Relaxed structures: Pm-3n Mo3Si(111) on P-3m1 CaZn2P2(0001)

1 cell of Mo3Si(111) on 3 of CaZn2P2(0001), with [10-1] along [1-100]; the film is strained by +0.4% and +0.4% in the plane and −0.2% along its normal. The learned potential PET-MAD placed the film on the substrate, for up to three pairs of terminations. DFT then relaxed up to 6 Å on each side of the interface, with the rest of the substrate held and the rest of the film rigid, and the same atoms of each slab alone.

The interface (12 Ca, 27 Mo, 24 P, 9 Si and 24 Zn atoms), relaxed in r2SCAN+rVV10:
96
Lattice="0 6.9347 0 -6.0056 -3.4673 0 0 0 51.84" pbc="T T F"
Zn -4.005 -2.311 6.685
Zn -2.003 1.157 6.685
Zn -0.001 4.624 6.685
P -2.005 -1.156 7.041
P -4.006 2.311 7.041
P -0.003 2.312 7.041
Ca -4.005 0 8.953
Ca -0.001 0 8.953
Ca -2.003 3.467 8.953
P -4.004 -2.312 10.724
P -2.002 1.155 10.724
P 0 4.622 10.724
Zn -2.002 -1.156 11.42
Zn -4.004 2.312 11.42
Zn 0 2.312 11.42
Zn -4.004 -2.312 13.228
Zn -2.002 1.156 13.228
Zn 0 4.623 13.228
P -2.002 -1.156 13.933
P -4.004 2.312 13.933
P 0 2.312 13.933
Ca -4.004 0 15.719
Ca 0 0 15.719
Ca -2.002 3.467 15.719
P -4.004 -2.312 17.506
P -2.002 1.156 17.506
P 0 4.623 17.506
Zn -2.002 -1.156 18.21
Zn -4.004 2.312 18.21
Zn 0 2.312 18.21
Zn -4.004 -2.312 20.018
Zn -2.002 1.156 20.018
Zn 0 4.623 20.018
P -2.002 -1.156 20.723
P -4.004 2.312 20.723
P 0 2.312 20.723
Ca -4.004 0 22.509
Ca 0 0 22.509
Ca -2.002 3.467 22.509
P -4.004 -2.312 24.296
P -2.002 1.156 24.296
P 0 4.623 24.296
Zn -2.002 -1.156 25.001
Zn -4.004 2.312 25.001
Zn 0 2.312 25.001
Zn -4.004 -2.312 26.809
Zn -2.002 1.156 26.809
Zn 0 4.623 26.809
P -2.002 -1.156 27.511
P -4.004 2.311 27.517
P 0 2.311 27.501
Ca -3.985 -0.002 29.289
Ca -2.012 3.482 29.29
Ca -0.009 6.917 29.289
P -2.021 1.107 31.119
P -3.956 4.626 31.121
P -0.03 4.66 31.118
Zn 0 2.309 31.409
Zn -4.004 2.309 31.814
Zn -2.003 5.778 32.523
Mo -4.633 -2.165 33.495
Mo -5.827 0.537 33.492
Mo -1.56 1.625 33.494
Si -4.005 2.305 34.309
Mo -3.543 -0.418 34.844
Mo -0.595 -0.199 34.84
Mo -1.879 4.077 34.841
Si -0.004 2.31 35.613
Mo -2.533 1.424 36.284
Mo -5.513 1.47 36.284
Mo -3.983 4.026 36.283
Si -2.005 5.775 36.944
Mo -4.5 -0.284 37.663
Mo 0 0.566 37.662
Mo -1.518 3.174 37.663
Si -4.009 2.307 38.389
Mo -2.007 0.573 39.064
Mo -3.508 4.907 39.065
Mo -0.506 4.908 39.066
Si -0.005 2.307 39.769
Mo -4.013 0.564 40.471
Mo -5.512 3.181 40.471
Mo -2.498 3.172 40.471
Si -2.009 5.773 41.182
Mo -4.511 -2.017 41.863
Mo -1.496 1.436 41.862
Mo -0.014 4.032 41.86
Si -4.009 2.305 42.536
Mo -3.491 -0.22 43.303
Mo -2.079 4.017 43.301
Mo -0.451 6.587 43.299
Si -0.008 2.306 43.913
Mo -5.453 1.343 44.563
Mo -2.46 1.542 44.564
Mo -4.12 4.024 44.559
Si -2.005 -1.158 45.192

The strained slab of Pm-3n Mo3Si(111) alone (27 Mo and 9 Si atoms), relaxed in r2SCAN+rVV10:
36
Lattice="0 6.9347 0 -6.0056 -3.4673 0 0 0 25.6" pbc="T T F"
Mo -4.7 -2.172 7.001
Mo -5.792 0.469 6.996
Mo -1.528 1.688 6.998
Si -4.01 2.3 7.585
Mo -3.554 -0.407 8.194
Mo -0.579 -0.199 8.194
Mo -1.894 4.058 8.194
Si -0.006 2.306 9.059
Mo -2.555 1.418 9.653
Mo -5.507 1.486 9.652
Mo -3.973 4.008 9.657
Si -2.007 5.772 10.304
Mo -6.002 -2.91 11.052
Mo -4.506 -0.281 11.053
Mo -1.526 3.165 11.051
Si -4.011 2.303 11.77
Mo -2.009 0.57 12.442
Mo -3.511 4.904 12.442
Mo -0.508 4.906 12.443
Si -0.008 2.304 13.146
Mo -4.016 0.562 13.849
Mo -5.515 3.179 13.849
Mo -2.5 3.17 13.848
Si -2.012 5.771 14.559
Mo -4.513 -2.019 15.241
Mo -1.499 1.433 15.239
Mo -0.017 4.029 15.238
Si -4.012 2.302 15.913
Mo -3.494 -0.222 16.68
Mo -2.081 4.015 16.678
Mo -0.454 6.584 16.677
Si -0.011 2.304 17.291
Mo -5.456 1.341 17.94
Mo -2.463 1.54 17.941
Mo -4.122 4.021 17.936
Si -2.008 5.774 18.569

The interface (12 Ca, 27 Mo, 24 P, 9 Si and 24 Zn atoms), relaxed in r2SCAN+rVV10:
96
Lattice="0 6.9347 0 -6.0056 -3.4673 0 0 0 51.2" pbc="T T F"
Zn -4.005 -2.311 6.648
Zn -2.003 1.157 6.648
Zn -0.001 4.624 6.648
P -2.005 -1.156 7.004
P -4.006 2.311 7.004
P -0.003 2.312 7.004
Ca -4.005 0 8.916
Ca -0.001 0 8.916
Ca -2.003 3.467 8.916
P -4.004 -2.312 10.687
P -2.002 1.155 10.687
P 0 4.622 10.687
Zn -2.002 -1.156 11.383
Zn -4.004 2.312 11.383
Zn 0 2.312 11.383
Zn -4.004 -2.312 13.191
Zn -2.002 1.156 13.191
Zn 0 4.623 13.191
P -2.002 -1.156 13.896
P -4.004 2.312 13.896
P 0 2.312 13.896
Ca -4.004 0 15.682
Ca 0 0 15.682
Ca -2.002 3.467 15.682
P -4.004 -2.312 17.469
P -2.002 1.156 17.469
P 0 4.623 17.469
Zn -2.002 -1.156 18.173
Zn -4.004 2.312 18.173
Zn 0 2.312 18.173
Zn -4.004 -2.312 19.981
Zn -2.002 1.156 19.981
Zn 0 4.623 19.981
P -2.002 -1.156 20.686
P -4.004 2.312 20.686
P 0 2.312 20.686
Ca -4.004 0 22.473
Ca 0 0 22.473
Ca -2.002 3.467 22.473
P -4.004 -2.312 24.259
P -2.002 1.156 24.259
P 0 4.623 24.259
Zn -2.002 -1.156 24.964
Zn -4.004 2.312 24.964
Zn 0 2.312 24.964
Zn -4.004 -2.312 26.771
Zn -2.002 1.156 26.771
Zn 0 4.623 26.771
P -3.998 2.313 27.474
P -0.003 2.314 27.474
P -2.002 5.774 27.474
Ca -4.002 -0.001 29.239
Ca -6.003 3.465 29.237
Ca -1.998 3.466 29.273
P -4.06 -2.284 31.042
P -1.992 1.082 31.04
P -5.945 1.192 31.05
Zn -3.874 2.281 31.849
Zn -0.03 2.424 31.853
Zn -2.081 5.688 31.854
Si -1.994 3.466 33.283
Mo -4.508 -2.485 33.542
Mo -1.592 0.795 33.544
Mo -5.879 1.707 33.548
Si -3.995 0.002 34.332
Mo -0.452 2.52 34.962
Mo -3.58 2.611 34.972
Mo -1.942 5.273 34.961
Si -5.997 3.471 35.638
Mo -3.996 -1.722 36.387
Mo -5.485 0.865 36.384
Mo -2.499 0.857 36.387
Si -1.991 3.469 37.032
Mo -5.997 -1.74 37.775
Mo -4.5 2.604 37.778
Mo -1.484 6.071 37.777
Si -3.992 0 38.478
Mo -1.992 1.734 39.182
Mo -3.492 4.334 39.181
Mo -0.489 4.334 39.181
Si -5.994 3.47 39.872
Mo -5.506 -0.877 40.578
Mo -2.476 -0.873 40.578
Mo -3.996 1.749 40.579
Si -1.988 3.469 41.304
Mo -1.464 0.88 41.991
Mo -4.493 4.305 41.991
Mo -0.015 5.215 41.992
Si -3.992 0.001 42.557
Mo -3.441 2.508 43.396
Mo -0.434 2.691 43.398
Mo -2.096 5.203 43.399
Si -5.989 3.471 44.064
Mo -4.236 -1.631 44.595
Mo -2.446 0.601 44.587
Mo -5.29 1.029 44.589

The strained slab of Pm-3n Mo3Si(111) alone (27 Mo and 9 Si atoms), relaxed in r2SCAN+rVV10:
36
Lattice="0 6.9347 0 -6.0056 -3.4673 0 0 0 25.6" pbc="T T F"
Si -1.984 3.466 7.017
Mo -4.557 -2.498 7.654
Mo -1.528 0.738 7.656
Mo -5.862 1.75 7.651
Si -3.986 0.001 8.314
Mo -0.525 2.506 8.915
Mo -3.546 2.68 8.915
Mo -1.885 5.21 8.917
Si -5.986 3.463 9.68
Mo -3.981 -1.719 10.36
Mo -5.48 0.847 10.358
Mo -2.501 0.859 10.358
Si -1.987 3.466 11.011
Mo -5.985 -1.731 11.749
Mo -4.488 2.589 11.75
Mo -1.49 6.066 11.749
Si -3.986 -0.004 12.455
Mo -1.986 1.73 13.159
Mo -3.487 4.33 13.158
Mo -0.484 4.33 13.159
Si -5.988 3.466 13.849
Mo -5.5 -0.881 14.555
Mo -2.47 -0.877 14.556
Mo -3.99 1.745 14.556
Si -1.983 3.465 15.282
Mo -1.458 0.876 15.968
Mo -4.487 4.301 15.969
Mo -0.009 5.211 15.969
Si -3.986 -0.004 16.534
Mo -3.435 2.504 17.373
Mo -0.428 2.687 17.375
Mo -2.09 5.199 17.376
Si -5.983 3.467 18.041
Mo -4.23 -1.635 18.572
Mo -2.44 0.597 18.565
Mo -5.285 1.025 18.566
